Relaxed point defects in PtSnIn (F-43m)

Each is one defect in a periodic cell, named by the atoms that it adds and removes. Nearby atoms may have rearranged, and its site needn't be the most stable one. Unless it was free, the lattice is the bulk crystal's, which may come from another functional.

One Sn vacancy (In16Pt16Sn15), relaxed in r2SCAN:
47
Lattice="-6.4288 6.4288 -6.4288 6.4288 6.4288 -6.4288 6.4288 -6.4288 -6.4288" pbc="T T T"
Pt 6.448 3.239 -16.091
Pt 3.239 6.448 -16.091
Sn 4.832 1.635 -14.475
Sn 1.635 4.832 -14.475
In 4.887 4.887 -14.53
In 1.607 1.607 -14.264
Pt 3.312 3.312 -12.955
Pt 6.404 0.019 -12.838
Pt 0.019 6.404 -12.838
In 1.607 -1.406 -11.25
In -1.406 1.607 -11.25
In 4.621 1.607 -11.25
Sn 8.036 1.607 -11.25
In 1.607 4.621 -11.25
Sn 4.832 4.832 -11.278
Sn 1.607 8.036 -11.25
Sn 4.832 -1.618 -11.223
Sn -1.618 4.832 -11.223
Pt 6.404 3.195 -9.663
Pt 3.195 6.404 -9.663
Pt 6.448 -3.234 -9.618
Pt -3.234 6.448 -9.618
Pt 3.312 -0.097 -9.546
Pt -0.097 3.312 -9.546
In 1.607 1.607 -8.237
In 4.756 4.756 -8.101
In 4.887 -1.673 -7.97
Sn 1.635 -1.618 -8.025
Sn -1.618 1.635 -8.025
Sn 4.832 1.58 -8.025
In 8.036 1.607 -8.036
Sn 1.58 4.832 -8.025
Sn 8.008 4.811 -8.047
In -1.673 4.887 -7.97
In 1.607 8.036 -8.036
Sn 4.811 8.008 -8.047
Pt 0.019 0.019 -6.454
Pt 3.195 3.195 -6.454
Pt 6.331 6.331 -6.526
Pt 3.239 -3.234 -6.409
Pt -3.234 3.239 -6.409
In 1.607 -1.607 -4.822
In -1.607 1.607 -4.822
Sn 1.607 1.607 -4.822
In 4.822 1.607 -4.822
In 1.607 4.822 -4.822
Sn 4.811 4.811 -4.849
